Relaxed structures: P-3m1 CaI2(0001) on I4/mmm Ca4As2O(101)

4 cells of CaI2(0001) on 2 of Ca4As2O(101), with [11-20] along [010]; the film is strained by +3.4% and +1.3% in the plane and −2.3% along its normal. The learned potential PET-MAD placed the film on the substrate, for up to three pairs of terminations. DFT then relaxed up to 6 Å on each side of the interface, with the rest of the substrate held and the rest of the film rigid, and the same atoms of each slab alone.

The interface (24 As, 60 Ca, 24 I and 12 O atoms), relaxed in r2SCAN+rVV10:
120
Lattice="4.5304 0 0 0 16.0123 0 0 0 57.6" pbc="T T F"
Ca 2.259 7.585 6.516
Ca 4.524 15.591 6.516
O 2.258 0.144 6.64
O 4.524 8.15 6.64
Ca 2.258 2.124 7.715
Ca 4.523 10.13 7.715
As 2.264 5.038 8.195
As 4.529 13.045 8.195
Ca 4.528 6.9 8.605
Ca 2.263 14.907 8.605
As 4.526 1.068 9.323
As 2.26 9.075 9.323
Ca 0.002 3.943 10.171
Ca 2.267 11.949 10.171
Ca 2.265 6.446 10.87
O 0 6.457 10.868
Ca 0 14.453 10.87
O 2.265 14.464 10.868
Ca 2.265 0.927 11.6
Ca 0 8.933 11.6
As 2.265 3.751 12.433
As 0 11.758 12.433
Ca 0 5.768 13.028
Ca 2.265 13.774 13.028
As 2.265 7.785 13.623
As 0 15.791 13.623
Ca 0 2.603 14.456
Ca 2.265 10.609 14.456
O 0 5.127 15.201
Ca 2.265 5.127 15.201
Ca 0 13.133 15.201
O 2.265 13.133 15.201
Ca 0 7.651 15.945
Ca 2.265 15.657 15.945
As 2.265 2.47 16.779
As 0 10.476 16.779
Ca 0 4.486 17.373
Ca 2.265 12.492 17.373
As 2.265 6.503 17.968
As 0 14.509 17.968
Ca 0 1.321 18.801
Ca 2.265 9.327 18.801
O 0 3.845 19.546
Ca 2.265 3.845 19.546
Ca 0 11.851 19.546
O 2.265 11.851 19.546
Ca 0 6.369 20.291
Ca 2.265 14.376 20.291
As 2.265 1.188 21.124
As 0 9.194 21.124
Ca 0 3.204 21.719
Ca 2.265 11.211 21.719
As 2.265 5.221 22.314
As 0 13.227 22.314
Ca 0 0.039 23.147
Ca 2.265 8.046 23.147
O 0 2.563 23.891
Ca 2.265 2.563 23.891
Ca 0 10.57 23.891
O 2.265 10.57 23.891
Ca 0 5.088 24.636
Ca 2.265 13.094 24.636
As 0 7.912 25.469
As 2.265 15.918 25.469
Ca 0 1.923 26.064
Ca 2.265 9.929 26.064
As 4.524 11.981 26.568
As 2.266 3.961 26.656
Ca 2.264 6.859 27.526
Ca 4.521 14.789 27.476
O 2.259 9.243 28.249
Ca 4.523 9.274 28.23
Ca 2.262 1.29 28.258
O 4.526 1.365 28.325
Ca 0.008 3.827 28.841
Ca 2.243 11.836 28.798
As 0.025 6.681 29.806
As 2.211 14.703 29.755
Ca 4.525 0.825 30.548
Ca 2.253 9.004 30.605
As 4.511 10.828 30.631
As 2.27 2.727 30.955
Ca 2.304 5.545 31.281
Ca 4.467 13.447 31.28
I 2.772 15.455 33.605
I 0.155 4.975 33.673
Ca 2.493 2.638 33.814
I 2.519 8.473 34.107
I 0.403 12.135 34.286
Ca 0.452 14.889 35.791
Ca 0.261 7.057 35.972
I 0.343 1.898 36.106
Ca 2.64 10.962 36.05
I 2.525 5.63 37.393
I 2.701 13.732 37.607
I 0.356 9.668 37.72
I 2.611 0.32 40.937
I 0.346 4.323 40.937
I 2.611 8.326 40.937
I 0.346 12.329 40.937
Ca 2.613 2.983 42.672
Ca 0.347 6.986 42.672
Ca 2.613 10.989 42.672
Ca 0.347 14.992 42.672
I 0.347 1.642 44.406
I 2.613 5.645 44.406
I 0.347 9.648 44.406
I 2.613 13.651 44.406
I 2.614 0.279 47.751
I 0.349 4.282 47.751
I 2.614 8.286 47.751
I 0.349 12.289 47.751
Ca 2.616 2.937 49.478
Ca 0.351 6.94 49.478
Ca 2.616 10.943 49.478
Ca 0.351 14.946 49.478
I 0.352 1.594 51.194
I 2.618 5.597 51.194
I 0.352 9.6 51.194
I 2.618 13.604 51.194

The strained slab of P-3m1 CaI2(0001) alone (12 Ca and 24 I atoms), relaxed in r2SCAN+rVV10:
36
Lattice="4.5304 0 0 0 16.0123 0 0 0 30.24" pbc="T T F"
I 2.602 0.363 6.597
I 0.337 4.368 6.587
I 2.603 8.378 6.588
I 0.338 12.379 6.592
Ca 2.603 3.028 8.309
Ca 0.339 7.029 8.307
Ca 2.604 11.033 8.313
Ca 0.338 15.033 8.321
I 0.338 1.69 10.039
I 2.604 5.689 10.036
I 0.339 9.687 10.038
I 2.604 13.69 10.048
I 2.605 0.265 13.396
I 0.34 4.268 13.396
I 2.605 8.271 13.396
I 0.34 12.274 13.396
Ca 2.607 2.927 15.131
Ca 0.341 6.93 15.131
Ca 2.607 10.934 15.131
Ca 0.341 14.937 15.131
I 0.341 1.587 16.866
I 2.607 5.59 16.866
I 0.341 9.593 16.866
I 2.607 13.596 16.866
I 2.608 0.224 20.211
I 0.343 4.227 20.211
I 2.608 8.23 20.211
I 0.343 12.233 20.211
Ca 2.61 2.882 21.937
Ca 0.345 6.885 21.937
Ca 2.61 10.888 21.937
Ca 0.345 14.891 21.937
I 0.346 1.539 23.654
I 2.611 5.542 23.654
I 0.346 9.545 23.654
I 2.611 13.548 23.654

The interface (24 As, 60 Ca, 24 I and 12 O atoms), relaxed in r2SCAN+rVV10:
120
Lattice="4.5304 0 0 0 16.0123 0 0 0 57.6" pbc="T T F"
Ca 2.25 2.247 6.535
Ca 4.516 10.253 6.535
As 2.267 4.89 7.086
As 0.002 12.896 7.086
Ca 0 6.726 7.207
Ca 2.266 14.732 7.207
As 4.519 0.967 7.877
As 2.254 8.973 7.877
Ca 4.529 3.835 8.959
Ca 2.264 11.842 8.959
O 4.529 6.451 9.521
O 2.264 14.457 9.521
Ca 2.265 6.386 9.55
Ca 0 14.392 9.55
Ca 2.266 0.828 10.263
Ca 0.001 8.834 10.263
As 2.265 3.701 11.178
As 4.53 11.707 11.178
Ca 0 5.768 11.714
Ca 2.265 13.774 11.714
As 2.265 7.785 12.309
As 0 15.791 12.309
Ca 0 2.603 13.142
Ca 2.265 10.609 13.142
O 0 5.127 13.886
Ca 2.265 5.127 13.886
Ca 0 13.133 13.886
O 2.265 13.133 13.886
Ca 0 7.651 14.631
Ca 2.265 15.657 14.631
As 2.265 2.47 15.464
As 0 10.476 15.464
Ca 0 4.486 16.059
Ca 2.265 12.492 16.059
As 2.265 6.503 16.654
As 0 14.509 16.654
Ca 0 1.321 17.487
Ca 2.265 9.327 17.487
O 0 3.845 18.232
Ca 2.265 3.845 18.232
Ca 0 11.851 18.232
O 2.265 11.851 18.232
Ca 0 6.369 18.976
Ca 2.265 14.376 18.976
As 2.265 1.188 19.809
As 0 9.194 19.809
Ca 0 3.204 20.404
Ca 2.265 11.211 20.404
As 2.265 5.221 20.999
As 0 13.227 20.999
Ca 0 0.039 21.832
Ca 2.265 8.046 21.832
O 0 2.563 22.577
Ca 2.265 2.563 22.577
Ca 0 10.57 22.577
O 2.265 10.57 22.577
Ca 0 5.088 23.322
Ca 2.265 13.094 23.322
As 0 7.912 24.155
As 2.265 15.918 24.155
Ca 0 1.923 24.75
Ca 2.265 9.929 24.75
As 2.265 3.939 25.344
As 0 11.945 25.344
Ca 2.265 6.764 26.178
Ca 0 14.77 26.178
O 0.005 1.255 26.929
Ca 2.27 1.259 26.939
O 2.258 9.258 26.924
Ca 4.523 9.265 26.933
Ca 4.528 3.752 27.619
Ca 2.263 11.764 27.616
As 4.512 6.622 28.455
As 2.277 14.63 28.462
Ca 0.014 0.794 29.204
Ca 2.244 8.808 29.195
As 2.278 2.666 29.624
As 4.512 10.676 29.611
Ca 2.246 5.566 30.062
Ca 0.011 13.57 30.069
O 2.227 7.546 31.131
O 0.027 15.545 31.147
Ca 2.286 0.064 31.284
Ca 4.499 8.073 31.259
I 0.917 1.754 34.02
I 3.221 5.725 34.047
I 3.057 13.708 33.977
I 0.839 9.736 34.073
Ca 0.816 15.089 35.708
Ca 3.186 3.068 35.773
Ca 0.929 7.065 35.8
Ca 3.094 11.081 35.785
I 3.102 0.389 37.452
I 0.926 4.405 37.5
I 3.172 8.426 37.506
I 0.82 12.453 37.471
I 0.866 1.794 40.88
I 3.131 5.797 40.88
I 0.866 9.8 40.88
I 3.131 13.803 40.88
Ca 3.133 3.134 42.615
Ca 0.867 7.137 42.615
Ca 3.133 11.14 42.615
Ca 0.867 15.144 42.615
I 3.133 0.472 44.35
I 0.868 4.475 44.35
I 3.133 8.478 44.35
I 0.868 12.481 44.35
I 0.869 1.835 47.695
I 3.134 5.838 47.695
I 0.869 9.841 47.695
I 3.134 13.844 47.695
Ca 3.137 3.18 49.421
Ca 0.871 7.183 49.421
Ca 3.137 11.186 49.421
Ca 0.871 15.189 49.421
I 3.138 0.52 51.138
I 0.872 4.523 51.138
I 3.138 8.526 51.138
I 0.872 12.529 51.138
